Relaxed structures from a DFT study of Pd on Si's site in SiC (P63mc)

They can include metastable forms and reference structures, such as a clean host or a free molecule. Learned potentials proposed many of the starting structures, and made any amorphous part.

A periodic cell (C48PdSi47, charge -2, net moment 2 μB), relaxed in HSE06:
96
Lattice="0 0 10.0772 9.2335 5.3309 0 0 10.6619 0" pbc="T T T"
Si 1.536 2.663 0.012
Si 4.615 2.669 0.008
Si -0.001 5.32 0.003
Si 3.08 5.328 0.008
Si 6.161 5.334 0
Si 1.53 7.995 0.003
Si 4.616 8.004 0.005
Si 3.068 10.666 0.004
Si 6.15 10.656 0.005
Si 7.7 13.323 0.004
C 1.686 2.75 1.832
C 7.526 8.076 1.788
C 9.218 15.808 1.788
C 3.084 5.348 1.894
C 6.147 5.327 1.885
C 1.542 7.977 1.891
C 4.587 7.998 1.893
C 3.076 10.66 1.889
C 6.141 10.675 1.893
C 9.231 10.659 1.889
C 4.636 13.324 1.893
C 7.682 13.303 1.891
Si 3.071 1.787 2.52
Si 1.543 4.43 2.521
Si 4.612 4.44 2.512
Si 3.071 7.109 2.514
Si 6.156 7.117 2.504
Pd 9.214 7.098 2.531
Si 1.517 9.777 2.506
Si 4.61 9.772 2.513
Si 7.686 9.752 2.507
Si 6.154 12.434 2.514
Si 9.228 12.434 2.512
Si 7.702 15.102 2.504
C 3.085 1.781 4.42
C 1.547 4.447 4.42
C 4.617 4.442 4.411
C 0.002 7.108 4.411
C 3.082 7.111 4.411
C 6.16 7.111 4.41
C 1.537 9.773 4.41
C 4.618 9.774 4.413
C 7.695 9.771 4.411
C 6.159 12.438 4.411
C 7.699 15.105 4.409
C 0.024 1.79 4.659
Si 0.003 5.325 5.028
Si 3.079 5.333 5.035
Si 6.164 5.335 5.024
Si 1.542 8.001 5.029
Si 4.624 7.995 5.031
Si 3.074 10.666 5.028
Si 6.162 10.661 5.03
Si 4.619 13.326 5.034
Si 7.697 13.332 5.03
Si 0.007 0.025 5.052
Si 1.536 2.663 5.067
Si 7.721 7.99 5.053
C 0.002 5.33 6.921
C 3.085 5.337 6.924
C 6.157 5.329 6.918
C 1.542 7.991 6.918
C 4.612 7.999 6.92
C 0.001 10.633 6.949
C 3.076 10.663 6.921
C 6.152 10.667 6.919
C 4.623 13.329 6.923
C 7.693 13.319 6.919
C 1.573 2.685 6.962
C 7.673 8.01 6.951
Si 1.535 0.894 7.561
Si 0.004 3.55 7.562
Si 3.095 3.565 7.574
Si 1.543 6.217 7.557
Si 4.623 6.224 7.557
Si 7.698 6.22 7.555
Si 0.001 8.867 7.559
Si 3.075 8.887 7.556
Si 6.144 8.893 7.561
Si 7.695 11.544 7.556
Si 4.615 11.553 7.557
Si 6.161 14.215 7.556
C 0 3.558 9.448
C 3.097 3.565 9.446
C 7.686 6.214 9.436
C 0 8.858 9.426
C 6.132 8.899 9.427
C 1.543 11.547 9.447
C 1.542 6.216 9.453
C 4.617 6.226 9.453
C 3.072 8.884 9.451
C 7.691 11.546 9.452
C 4.615 11.554 9.452
C 6.161 14.214 9.452
Si 7.687 7.993 10.07
Si 9.227 15.987 10.069

A periodic cell (C48PdSi47, charge -3, net moment 1 μB), relaxed in HSE06:
96
Lattice="0 0 10.0772 9.2335 5.3309 0 0 10.6619 0" pbc="T T T"
Si 1.544 2.668 0.03
Si 4.618 2.674 0.005
Si 0.002 5.319 0.002
Si 3.086 5.329 0.006
Si 6.165 5.336 0.001
Si 9.231 5.338 0.014
Si 1.532 7.998 0.004
Si 4.622 8.006 0.009
Si 7.701 7.99 0.011
Si 3.068 10.67 0.003
Si 6.153 10.655 0.004
Si 7.705 13.327 0.009
C 1.761 2.796 1.806
C 7.513 8.071 1.798
C 9.207 15.794 1.801
C 0.002 5.329 1.884
C 6.146 5.324 1.881
C 3.093 5.37 1.89
C 1.544 7.981 1.891
C 4.591 8.002 1.893
C 3.076 10.666 1.885
C 6.144 10.673 1.89
C 4.657 13.321 1.889
C 7.685 13.302 1.893
Pd 0.011 1.783 2.477
Si 3.073 1.804 2.505
Si 1.558 4.427 2.505
Si 4.611 4.44 2.502
Si 7.706 4.452 2.506
Si 3.077 7.118 2.507
Si 6.172 7.112 2.505
Si 7.691 9.741 2.5
Si 1.509 9.785 2.501
Si 4.609 9.774 2.506
Si 6.162 12.431 2.507
Si 9.23 12.433 2.505
C 3.084 1.782 4.412
C 1.546 4.446 4.412
C 4.617 4.443 4.406
C 0.001 7.106 4.408
C 3.079 7.114 4.407
C 6.153 7.109 4.41
C 1.535 9.774 4.407
C 4.616 9.776 4.409
C 7.694 9.768 4.406
C 6.161 12.436 4.407
C 7.695 15.099 4.411
C 0.004 1.778 4.647
Si 1.519 2.654 5.043
Si 0.003 5.32 5.019
Si 3.076 5.332 5.024
Si 6.165 5.335 5.019
Si 9.231 5.362 5.042
Si 1.54 8.003 5.023
Si 4.623 7.997 5.025
Si 7.72 7.977 5.041
Si 3.07 10.67 5.02
Si 6.163 10.658 5.023
Si 4.618 13.325 5.024
Si 7.697 13.331 5.026
C 1.573 2.684 6.949
C 0.002 5.33 6.915
C 3.086 5.339 6.913
C 6.158 5.332 6.915
C 1.544 7.99 6.914
C 4.612 8 6.916
C 7.671 8.014 6.947
C 0.004 10.631 6.948
C 3.078 10.664 6.916
C 6.152 10.668 6.914
C 4.628 13.33 6.913
C 7.696 13.32 6.917
Si 1.537 0.896 7.561
Si 0.006 3.548 7.56
Si 3.098 3.566 7.564
Si 1.543 6.215 7.553
Si 4.623 6.224 7.554
Si 7.704 6.223 7.555
Si 0.004 8.87 7.562
Si 3.076 8.888 7.554
Si 6.146 8.894 7.561
Si 7.697 11.546 7.554
Si 4.616 11.556 7.553
Si 6.164 14.218 7.554
C 0.006 3.56 9.443
C 3.109 3.572 9.425
C 1.545 6.219 9.448
C 4.623 6.23 9.447
C 7.69 6.216 9.435
C 0.004 8.862 9.427
C 3.076 8.886 9.449
C 6.138 8.899 9.425
C 7.694 11.547 9.448
C 1.547 11.552 9.444
C 4.619 11.556 9.448
C 6.167 14.215 9.447

A periodic cell (C48PdSi47, charge -4), relaxed in HSE06:
96
Lattice="0 0 10.0772 9.2335 5.3309 0 0 10.6619 0" pbc="T T T"
Si 0 0.021 0.042
Si 1.531 2.667 0.044
Si 4.61 2.682 0.022
Si -0.001 5.326 0.014
Si 3.083 5.331 0.023
Si 6.167 5.347 0.012
Si 1.53 8.006 0.021
Si 4.626 8.014 0.024
Si 7.706 7.998 0.042
Si 3.066 10.677 0.013
Si 6.152 10.662 0.024
Si 7.704 13.339 0.022
C 1.756 2.798 1.806
C 7.483 8.125 1.803
C -0.001 10.428 1.805
C 6.147 5.335 1.889
C 3.086 5.369 1.905
C 1.556 7.975 1.904
C 4.588 8.007 1.905
C 3.082 10.664 1.89
C 6.139 10.697 1.907
C 9.231 10.678 1.891
C 4.646 13.331 1.904
C 7.677 13.31 1.904
Pd 0.002 1.792 2.488
Si 3.044 1.797 2.509
Si 1.532 4.413 2.511
Si 4.609 4.447 2.506
Si 7.723 4.475 2.507
Si 3.078 7.117 2.514
Si 6.191 7.128 2.508
Si 7.697 9.743 2.51
Si 1.507 9.8 2.508
Si 4.614 9.782 2.511
Si 6.153 12.447 2.514
Si 9.231 12.448 2.508
C 3.081 1.787 4.418
C 7.692 4.443 4.416
C 1.542 4.453 4.42
C 4.614 4.45 4.414
C 0 7.112 4.415
C 3.079 7.117 4.418
C 6.151 7.119 4.417
C 1.539 9.773 4.418
C 4.616 9.783 4.418
C 7.689 9.784 4.419
C 6.156 12.448 4.418
C 9.232 7.112 4.65
Si 0 0.038 5.035
Si 1.508 2.656 5.037
Si 4.611 2.671 5.031
Si 0 5.326 5.028
Si 3.072 5.337 5.032
Si 6.165 5.345 5.022
Si 1.539 8.007 5.031
Si 4.622 8.003 5.032
Si 7.724 7.987 5.036
Si 3.067 10.675 5.024
Si 6.161 10.67 5.033
Si 7.696 13.339 5.031
C 4.625 2.677 6.923
C 3.083 5.345 6.925
C 6.155 5.34 6.92
C 1.542 7.994 6.924
C 4.608 8.007 6.925
C 0.001 10.634 6.949
C 3.077 10.67 6.922
C 6.148 10.679 6.925
C 9.232 10.667 6.926
C 7.691 13.327 6.924
C 1.568 2.688 6.951
C 7.665 8.021 6.951
Si 1.532 0.899 7.566
Si 0.001 3.551 7.567
Si 3.092 3.57 7.573
Si 6.161 3.566 7.566
Si 1.54 6.221 7.565
Si 4.622 6.232 7.566
Si 7.704 6.23 7.564
Si 0.001 8.876 7.572
Si 3.072 8.895 7.566
Si 6.144 8.902 7.572
Si 4.612 11.564 7.565
Si 7.694 11.554 7.565
C 1.547 0.893 9.445
C 0.002 3.571 9.446
C 3.102 3.577 9.432
C 7.689 6.225 9.442
C 0.003 8.867 9.432
C 6.136 8.909 9.432
C 6.161 3.561 9.459
C 1.545 6.225 9.459
C 4.619 6.236 9.458
C 3.076 8.891 9.459
C 4.618 11.565 9.458
C 7.691 11.557 9.459

A periodic cell (C48PdSi47, charge +2), relaxed in DD-RSH-CAM:
96
Lattice="0 0 10.0772 9.2335 5.3309 0 0 10.6619 0" pbc="T T T"
Si 4.618 2.668 -0.001
Si 3.076 5.343 0
Si 7.69 13.334 -0.001
C 1.627 2.723 1.847
C 7.58 8.074 1.839
C 0.005 10.543 1.841
C 4.61 2.673 1.889
C 3.075 5.335 1.89
C 6.147 5.333 1.894
C 0.001 5.355 1.891
C 1.539 8.004 1.887
C 4.608 8.007 1.889
C 3.09 10.664 1.889
C 6.153 10.672 1.888
C 7.692 13.328 1.89
Si 4.606 4.446 2.534
Si 7.653 4.429 2.547
Si 1.528 4.496 2.547
Si 3.078 7.116 2.532
Si 6.114 7.089 2.545
Pd 9.22 7.111 2.498
Si 1.589 9.762 2.547
Si 4.626 9.774 2.529
Si 7.702 9.834 2.545
Si 3.114 12.414 2.548
Si 6.155 12.448 2.532
Si 9.232 12.461 2.531
C 3.087 1.782 4.424
C 4.615 4.45 4.421
C 7.688 4.443 4.425
C 1.541 4.46 4.423
C 0 7.119 4.42
C 3.079 7.114 4.418
C 6.146 7.114 4.423
C 1.548 9.774 4.424
C 4.619 9.781 4.419
C 7.692 9.794 4.422
C 6.154 12.448 4.418
C 0 1.785 4.524
Si 1.584 2.699 5.048
Si 1.543 7.994 5.049
Si 7.651 8.033 5.047
Si 0.003 10.619 5.048
Si 4.626 2.677 5.052
Si 0.001 5.348 5.053
Si 3.086 5.345 5.053
Si 6.149 5.335 5.053
Si 4.608 8.008 5.05
Si 3.087 10.665 5.053
Si 6.149 10.677 5.05
Si 7.693 13.325 5.051
C 0.001 0.009 6.931
C 1.539 2.673 6.93
C 4.619 2.673 6.935
C 0.001 5.345 6.932
C 3.079 5.341 6.936
C 6.153 5.337 6.933
C 1.541 8.003 6.933
C 4.615 8.003 6.933
C 7.696 8.006 6.929
C 3.083 10.667 6.932
C 6.156 10.672 6.934
C 7.694 13.334 6.934
Si 0.002 3.573 7.545
Si 7.688 6.224 7.546
Si 1.549 11.554 7.546
Si 3.088 3.567 7.556
Si 6.157 3.561 7.565
Si 1.542 6.229 7.565
Si 4.617 6.229 7.566
Si 0.002 8.882 7.554
Si 3.079 8.891 7.564
Si 6.147 8.899 7.553
Si 4.619 11.559 7.565
Si 7.695 11.559 7.565
C 1.547 0.894 9.444
C 0.001 3.572 9.443
C 7.69 6.226 9.445
C 3.084 3.565 9.458
C 6.155 3.561 9.461
C 1.541 6.229 9.46
C 4.617 6.226 9.461
C 0 8.886 9.455
C 3.08 8.893 9.459
C 6.148 8.897 9.453
C 4.619 11.558 9.459
C 7.695 11.56 9.459
Si 0.002 0.012 10.015
Si 1.532 2.671 10.016
Si 7.697 8.006 10.014
Si 0.001 5.349 10.075
Si 6.149 5.334 10.076
Si 1.544 8.005 10.074
Si 4.613 8 10.076
Si 3.086 10.666 10.074
Si 6.158 10.675 10.075

A periodic cell (C48PdSi47, charge +1, net moment 1 μB), relaxed in DD-RSH-CAM:
96
Lattice="0 0 10.0772 9.2335 5.3309 0 0 10.6619 0" pbc="T T T"
C 1.691 2.758 1.783
C 7.587 8.043 1.848
C 0.004 5.34 1.881
C 3.085 5.345 1.877
C 6.146 5.321 1.887
C 1.539 7.997 1.883
C 4.61 7.996 1.885
C 3.088 10.657 1.883
C 6.158 10.657 1.882
C 4.63 13.322 1.877
C 7.692 13.314 1.886
C 9.217 15.87 1.859
Pd 0.031 1.792 2.5
Si 4.607 4.434 2.517
Si 1.547 4.473 2.512
Si 3.08 7.111 2.52
Si 6.125 7.082 2.536
Si 1.572 9.761 2.538
Si 4.624 9.764 2.519
Si 7.706 9.803 2.535
Si 3.107 12.428 2.512
Si 6.161 12.432 2.52
Si 9.232 12.445 2.52
Si 7.658 15.081 2.539
C 1.533 4.439 4.402
C 4.608 4.434 4.409
C 3.07 7.103 4.408
C 6.134 7.098 4.418
C 1.537 9.763 4.419
C 4.614 9.766 4.411
C 7.689 9.77 4.417
C 3.075 12.431 4.402
C 6.15 12.429 4.408
C 9.228 12.435 4.411
C 7.678 15.083 4.421
C 9.188 7.073 4.538
Si 1.551 2.668 5.023
Si 3.075 5.328 5.032
Si 6.143 5.319 5.042
Si 1.535 7.985 5.041
Si 4.601 7.993 5.041
Si 7.648 8 5.049
Si 3.079 10.656 5.037
Si 6.148 10.659 5.04
Si 9.232 10.66 5.037
Si 4.616 13.321 5.032
Si 7.687 13.309 5.043
Si 9.218 15.943 5.053
C 1.534 2.658 6.913
C 3.075 5.331 6.915
C 6.151 5.325 6.924
C 1.538 7.991 6.927
C 4.612 7.992 6.926
C 7.684 7.994 6.932
C 3.079 10.656 6.921
C 6.153 10.656 6.926
C 9.232 10.66 6.92
C 4.618 13.32 6.916
C 7.692 13.32 6.928
C 9.231 15.977 6.937
Si 3.087 3.556 7.533
Si 7.689 6.211 7.548
Si 9.231 8.886 7.54
Si 1.543 11.541 7.543
Si 1.539 6.215 7.553
Si 4.614 6.215 7.554
Si 0 8.869 7.559
Si 3.077 8.881 7.557
Si 6.146 8.884 7.556
Si 4.617 11.547 7.554
Si 7.693 11.545 7.555
Si 6.155 14.21 7.555
C 0.007 3.56 9.433
C 3.098 3.562 9.416
C 1.541 6.22 9.45
C 4.62 6.219 9.449
C 7.693 6.213 9.445
C 1.55 11.549 9.438
C 4.622 11.547 9.45
C 6.16 14.213 9.45
C 0.002 8.878 9.456
C 3.082 8.882 9.452
C 6.154 8.884 9.453
C 7.697 11.549 9.45
Si 0.005 0.007 10.036
Si 1.557 2.675 10.012
Si 7.707 7.992 10.029
Si 0.002 5.333 10.067
Si 3.081 5.33 10.063
Si 6.152 5.325 10.072
Si 1.544 7.995 10.071
Si 4.617 7.991 10.074
Si 3.083 10.658 10.069
Si 6.16 10.661 10.07
Si 4.619 13.325 10.064
Si 7.693 13.324 10.075

A periodic cell (C48PdSi47, net moment 2 μB), relaxed in DD-RSH-CAM:
96
Lattice="0 0 10.0772 9.2335 5.3309 0 0 10.6619 0" pbc="T T T"
Si 4.617 2.666 -0.001
Si 3.081 5.334 0
Si 4.617 7.999 -0.001
Si 3.075 10.664 0
Si 7.694 13.326 0.001
C 1.688 2.766 1.823
C 7.566 8.033 1.804
C 9.188 15.861 1.827
C 0.004 5.337 1.888
C 6.138 5.321 1.886
C 3.083 5.356 1.889
C 1.533 8.004 1.887
C 4.601 8.001 1.888
C 3.079 10.665 1.89
C 6.155 10.655 1.887
C 4.632 13.32 1.888
C 7.685 13.31 1.889
Si 4.604 4.437 2.519
Si 7.662 4.423 2.528
Si 1.551 4.465 2.526
Si 3.074 7.119 2.52
Si 6.131 7.09 2.522
Pd 9.231 7.111 2.502
Si 1.543 9.778 2.53
Si 4.615 9.77 2.52
Si 7.704 9.777 2.522
Si 3.095 12.443 2.527
Si 6.159 12.429 2.52
Si 9.228 12.443 2.519
C 1.542 4.447 4.418
C 4.613 4.439 4.413
C 0 7.108 4.413
C 3.078 7.11 4.412
C 6.153 7.105 4.413
C 1.538 9.771 4.418
C 4.617 9.771 4.414
C 7.697 9.768 4.413
C 3.083 12.439 4.418
C 6.156 12.433 4.412
C 7.688 15.096 4.418
C 0.011 1.767 4.597
Si 0.003 5.33 5.038
Si 3.079 5.334 5.039
Si 6.152 5.327 5.036
Si 1.54 7.994 5.038
Si 4.615 7.996 5.038
Si 3.079 10.662 5.038
Si 6.157 10.659 5.037
Si 4.621 13.325 5.038
Si 7.693 13.32 5.039
Si 1.554 2.672 5.056
Si 7.687 7.995 5.054
Si 9.23 15.976 5.058
C 1.556 2.674 6.945
C 0.001 5.332 6.925
C 3.081 5.336 6.925
C 6.154 5.328 6.922
C 1.541 7.993 6.924
C 4.615 7.997 6.924
C 7.686 8.002 6.941
C 0.001 10.642 6.945
C 3.078 10.661 6.925
C 6.154 10.664 6.924
C 4.621 13.326 6.923
C 7.693 13.323 6.926
Si 7.693 6.215 7.548
Si 1.54 0.889 7.557
Si 0.005 3.557 7.553
Si 3.093 3.563 7.559
Si 1.542 6.219 7.558
Si 4.619 6.222 7.557
Si 0.001 8.87 7.56
Si 3.078 8.885 7.558
Si 6.148 8.891 7.555
Si 7.695 11.548 7.558
Si 4.616 11.552 7.558
Si 6.157 14.214 7.557
C 0.004 3.56 9.445
C 3.096 3.566 9.44
C 7.685 6.214 9.437
C 0 8.871 9.445
C 6.144 8.893 9.438
C 1.542 0.89 9.451
C 1.542 6.221 9.455
C 4.618 6.224 9.452
C 3.078 8.886 9.454
C 7.695 11.55 9.454
C 4.618 11.551 9.454
C 6.159 14.214 9.453
Si 9.225 5.331 10.042
Si 7.691 7.994 10.03
Si 1.549 2.675 10.056
Si 0.001 5.331 10.075
Si 6.152 5.328 10.074
Si 1.538 7.999 10.075
Si 6.155 10.661 10.074

A periodic cell (C48PdSi47, charge -1, net moment 3 μB), relaxed in DD-RSH-CAM:
96
Lattice="0 0 10.0772 9.2335 5.3309 0 0 10.6619 0" pbc="T T T"
Si 4.618 2.67 0.004
Si 3.082 5.329 0.004
Si 6.16 5.333 0.003
Si 1.536 7.992 0.004
Si 4.617 8 0.004
Si 3.074 10.662 0.002
Si 6.151 10.662 0.004
Si 9.232 10.658 0.002
Si 7.697 13.326 0.004
C 1.693 2.754 1.822
C 7.532 8.089 1.819
C -0.001 10.476 1.819
C 3.087 5.346 1.891
C 6.152 5.329 1.89
C 1.548 7.976 1.891
C 4.592 7.999 1.891
C 3.081 10.659 1.888
C 6.142 10.681 1.892
C 9.232 10.665 1.888
C 4.635 13.327 1.891
C 7.685 13.306 1.891
Si 3.084 1.781 2.516
Si 1.546 4.445 2.515
Si 4.614 4.441 2.516
Si 3.076 7.107 2.517
Si 6.144 7.113 2.515
Pd 9.229 7.106 2.507
Si 1.538 9.762 2.515
Si 4.615 9.772 2.515
Si 7.684 9.778 2.515
Si 6.155 12.439 2.517
Si 9.232 12.438 2.515
Si 7.694 15.092 2.515
C 3.079 1.777 4.414
C 1.54 4.443 4.414
C 4.614 4.441 4.414
C 0 7.109 4.413
C 3.079 7.106 4.412
C 6.152 7.11 4.414
C 1.541 9.767 4.414
C 4.617 9.773 4.413
C 7.69 9.778 4.414
C 6.154 12.44 4.412
C 7.695 15.1 4.414
C 9.232 7.107 4.598
Si 4.615 2.664 5.036
Si 0 5.329 5.032
Si 3.076 5.33 5.036
Si 6.158 5.332 5.03
Si 1.542 7.994 5.035
Si 4.616 7.996 5.034
Si 7.693 8 5.049
Si 0.003 10.659 5.049
Si 3.077 10.662 5.032
Si 6.155 10.665 5.035
Si 7.694 13.327 5.034
Si 1.541 2.666 5.052
C 1.555 2.674 6.946
C 3.082 5.333 6.923
C 6.158 5.332 6.921
C 1.542 7.989 6.923
C 4.613 7.996 6.923
C 7.677 8.007 6.943
C 0.001 10.641 6.943
C 3.077 10.66 6.923
C 6.152 10.667 6.923
C 9.232 10.661 6.923
C 4.622 13.328 6.924
C 7.693 13.324 6.922
Si 1.539 0.888 7.559
Si 0 3.553 7.559
Si 3.09 3.56 7.561
Si 6.159 3.555 7.557
Si 1.541 6.214 7.557
Si 4.62 6.221 7.558
Si 7.699 6.221 7.558
Si 0.003 8.87 7.559
Si 3.077 8.884 7.558
Si 6.144 8.894 7.56
Si 7.694 11.549 7.558
Si 4.614 11.553 7.558
C 0 3.558 9.449
C 3.096 3.564 9.439
C 7.693 6.218 9.448
C 0.002 8.864 9.436
C 6.139 8.897 9.436
C 1.544 11.547 9.449
C 1.543 6.216 9.453
C 4.619 6.223 9.453
C 3.076 8.882 9.453
C 7.692 11.55 9.453
C 4.616 11.555 9.453
C 6.16 14.216 9.453
Si 1.547 2.669 10.067
Si 7.684 8.002 10.065
Si 0 10.649 10.065

A periodic cell (C48PdSi47, charge -2, net moment 2 μB), relaxed in DD-RSH-CAM:
96
Lattice="0 0 10.0772 9.2335 5.3309 0 0 10.6619 0" pbc="T T T"
Si 1.539 2.664 0.011
Si 4.616 2.67 0.007
Si -0.001 5.32 0.003
Si 3.082 5.328 0.008
Si 6.162 5.335 0
Si 1.531 7.994 0.003
Si 4.616 8.005 0.005
Si 3.068 10.667 0.004
Si 6.149 10.657 0.005
Si 7.701 13.323 0.003
C 1.685 2.749 1.829
C 7.526 8.078 1.788
C 9.22 15.807 1.788
C 3.085 5.348 1.893
C 6.15 5.329 1.886
C 1.542 7.975 1.891
C 4.587 7.999 1.893
C 3.074 10.661 1.889
C 6.139 10.676 1.893
C 9.231 10.657 1.889
C 4.637 13.325 1.893
C 7.683 13.302 1.891
Si 3.071 1.789 2.518
Si 1.545 4.429 2.518
Si 4.613 4.441 2.512
Si 3.071 7.108 2.514
Si 6.155 7.119 2.504
Pd 9.214 7.097 2.533
Si 1.517 9.774 2.505
Si 4.609 9.773 2.513
Si 7.683 9.754 2.506
Si 6.154 12.435 2.514
Si 9.228 12.432 2.512
Si 7.703 15.1 2.503
C 3.083 1.781 4.418
C 1.546 4.445 4.419
C 4.616 4.442 4.411
C 0.002 7.108 4.411
C 3.082 7.111 4.411
C 6.161 7.111 4.41
C 1.536 9.774 4.409
C 4.618 9.774 4.413
C 7.695 9.77 4.41
C 6.159 12.438 4.411
C 7.699 15.106 4.409
C 0.022 1.789 4.667
Si 0.003 5.325 5.028
Si 3.079 5.333 5.034
Si 6.163 5.335 5.024
Si 1.542 8.001 5.028
Si 4.624 7.995 5.03
Si 3.073 10.666 5.028
Si 6.162 10.661 5.03
Si 4.619 13.326 5.033
Si 7.697 13.332 5.029
Si 0.007 0.024 5.056
Si 1.535 2.663 5.069
Si 7.72 7.99 5.057
C 0.002 5.33 6.921
C 3.085 5.337 6.923
C 6.157 5.329 6.918
C 1.542 7.991 6.917
C 4.612 7.999 6.919
C 3.075 10.663 6.921
C 6.151 10.667 6.918
C 4.623 13.328 6.922
C 7.693 13.319 6.918
C 1.573 2.685 6.963
C 7.672 8.011 6.954
C 0.001 10.632 6.952
Si 1.535 0.894 7.562
Si 0.005 3.55 7.563
Si 3.097 3.565 7.573
Si 1.543 6.217 7.557
Si 4.623 6.224 7.557
Si 7.698 6.22 7.557
Si 0.001 8.866 7.56
Si 3.075 8.887 7.556
Si 6.143 8.894 7.562
Si 7.695 11.544 7.556
Si 4.615 11.553 7.557
Si 6.161 14.215 7.556
C 0 3.557 9.449
C 3.099 3.566 9.444
C 7.688 6.215 9.439
C 0 8.857 9.426
C 6.132 8.9 9.428
C 1.543 11.548 9.448
C 1.543 6.216 9.453
C 4.618 6.226 9.453
C 3.072 8.885 9.451
C 7.691 11.545 9.452
C 4.615 11.555 9.452
C 6.162 14.215 9.452
Si 7.685 7.995 10.07
Si 9.228 15.985 10.07

A periodic cell (C48PdSi47, charge -3, net moment 1 μB), relaxed in DD-RSH-CAM:
96
Lattice="0 0 10.0772 9.2335 5.3309 0 0 10.6619 0" pbc="T T T"
Si 1.547 2.67 0.029
Si 4.619 2.675 0.005
Si 0.002 5.319 0.001
Si 3.087 5.329 0.005
Si 6.166 5.336 0.001
Si 9.231 5.335 0.015
Si 1.532 7.997 0.004
Si 4.622 8.007 0.009
Si 7.698 7.992 0.012
Si 3.068 10.67 0.003
Si 6.152 10.655 0.004
Si 7.706 13.326 0.009
C 1.765 2.798 1.805
C 7.512 8.072 1.798
C 9.207 15.793 1.801
C 0.001 5.326 1.885
C 6.148 5.326 1.881
C 3.094 5.37 1.89
C 1.544 7.978 1.89
C 4.59 8.003 1.893
C 3.074 10.667 1.886
C 6.141 10.675 1.89
C 4.658 13.322 1.889
C 7.685 13.301 1.893
Pd 0.011 1.783 2.477
Si 3.076 1.805 2.505
Si 1.56 4.428 2.504
Si 4.613 4.441 2.501
Si 7.707 4.45 2.505
Si 3.077 7.118 2.506
Si 6.17 7.114 2.504
Si 7.687 9.741 2.498
Si 1.508 9.781 2.5
Si 4.607 9.775 2.505
Si 6.162 12.431 2.506
Si 9.23 12.432 2.505
C 3.083 1.782 4.412
C 1.545 4.445 4.411
C 4.617 4.443 4.405
C 0.001 7.106 4.408
C 3.079 7.114 4.407
C 6.154 7.109 4.409
C 1.534 9.775 4.406
C 4.615 9.776 4.408
C 7.694 9.767 4.405
C 6.161 12.436 4.407
C 7.696 15.1 4.41
C 0.004 1.778 4.651
Si 1.519 2.654 5.045
Si 0.003 5.32 5.019
Si 3.076 5.332 5.023
Si 6.165 5.335 5.019
Si 9.231 5.361 5.044
Si 1.54 8.003 5.022
Si 4.623 7.997 5.024
Si 7.72 7.978 5.044
Si 3.07 10.67 5.02
Si 6.163 10.658 5.022
Si 4.618 13.325 5.023
Si 7.697 13.331 5.025
C 0.002 5.329 6.915
C 3.086 5.339 6.912
C 6.159 5.332 6.915
C 1.544 7.989 6.913
C 4.612 8 6.915
C 7.67 8.014 6.948
C 0.004 10.63 6.949
C 3.077 10.664 6.916
C 6.152 10.669 6.913
C 4.628 13.33 6.913
C 7.695 13.32 6.916
C 1.573 2.685 6.951
Si 1.537 0.896 7.562
Si 0.006 3.547 7.562
Si 3.1 3.566 7.564
Si 1.543 6.215 7.553
Si 4.623 6.224 7.554
Si 7.704 6.223 7.556
Si 0.005 8.869 7.562
Si 3.076 8.888 7.554
Si 6.145 8.895 7.561
Si 7.696 11.546 7.554
Si 4.616 11.556 7.553
Si 6.164 14.218 7.554
C 0.006 3.559 9.445
C 3.11 3.573 9.425
C 1.546 6.218 9.448
C 4.624 6.23 9.448
C 7.691 6.217 9.437
C 0.004 8.861 9.426
C 3.075 8.886 9.449
C 6.137 8.9 9.425
C 7.693 11.547 9.448
C 1.546 11.552 9.446
C 4.618 11.557 9.448
C 6.169 14.216 9.447

A periodic cell (C48PdSi47, charge -4), relaxed in DD-RSH-CAM:
96
Lattice="0 0 10.0772 9.2335 5.3309 0 0 10.6619 0" pbc="T T T"
Si 0 0.019 0.042
Si 1.532 2.668 0.043
Si 4.611 2.683 0.022
Si -0.001 5.326 0.013
Si 3.084 5.331 0.023
Si 6.167 5.347 0.012
Si 1.53 8.005 0.021
Si 4.625 8.014 0.024
Si 7.705 7.999 0.042
Si 3.066 10.677 0.012
Si 6.151 10.662 0.024
Si 7.705 13.338 0.022
C 1.757 2.799 1.806
C 7.482 8.126 1.803
C -0.001 10.427 1.805
C 6.149 5.336 1.889
C 3.086 5.369 1.905
C 1.556 7.974 1.905
C 4.588 8.007 1.906
C 3.08 10.665 1.89
C 6.138 10.698 1.907
C 9.231 10.676 1.891
C 4.646 13.331 1.904
C 7.678 13.31 1.904
Pd 0.003 1.792 2.487
Si 3.046 1.798 2.509
Si 1.533 4.414 2.51
Si 4.61 4.448 2.505
Si 7.723 4.473 2.507
Si 3.078 7.117 2.513
Si 6.19 7.13 2.507
Si 7.695 9.744 2.51
Si 1.506 9.798 2.508
Si 4.612 9.783 2.51
Si 6.153 12.447 2.513
Si 9.231 12.447 2.507
C 3.079 1.787 4.418
C 7.693 4.444 4.415
C 1.541 4.451 4.419
C 4.614 4.45 4.413
C 0 7.112 4.415
C 3.08 7.117 4.417
C 6.151 7.119 4.416
C 1.538 9.773 4.417
C 4.616 9.783 4.418
C 7.689 9.784 4.419
C 6.156 12.448 4.417
C 9.231 7.112 4.65
Si -0.001 0.038 5.037
Si 1.508 2.655 5.039
Si 4.611 2.67 5.03
Si -0.001 5.326 5.028
Si 3.071 5.337 5.032
Si 6.165 5.345 5.022
Si 1.54 8.007 5.031
Si 4.622 8.003 5.032
Si 7.724 7.987 5.038
Si 3.067 10.675 5.024
Si 6.161 10.67 5.032
Si 7.696 13.339 5.03
C 4.625 2.676 6.922
C 3.083 5.345 6.924
C 6.155 5.34 6.92
C 1.542 7.994 6.923
C 4.608 8.007 6.924
C 0.001 10.633 6.949
C 3.077 10.67 6.922
C 6.148 10.679 6.925
C 9.232 10.666 6.926
C 7.691 13.327 6.923
C 1.568 2.688 6.952
C 7.664 8.021 6.951
Si 1.532 0.898 7.567
Si 0.001 3.551 7.568
Si 3.093 3.57 7.574
Si 6.161 3.566 7.566
Si 1.54 6.221 7.565
Si 4.622 6.231 7.566
Si 7.704 6.23 7.565
Si 0.002 8.875 7.573
Si 3.072 8.895 7.566
Si 6.143 8.903 7.573
Si 4.611 11.564 7.565
Si 7.694 11.554 7.565
C 1.547 0.894 9.447
C 0.003 3.57 9.448
C 3.103 3.578 9.433
C 7.69 6.225 9.444
C 0.003 8.867 9.433
C 6.136 8.91 9.433
C 6.162 3.561 9.459
C 1.546 6.224 9.459
C 4.62 6.237 9.459
C 3.076 8.891 9.459
C 4.618 11.566 9.458
C 7.691 11.557 9.459
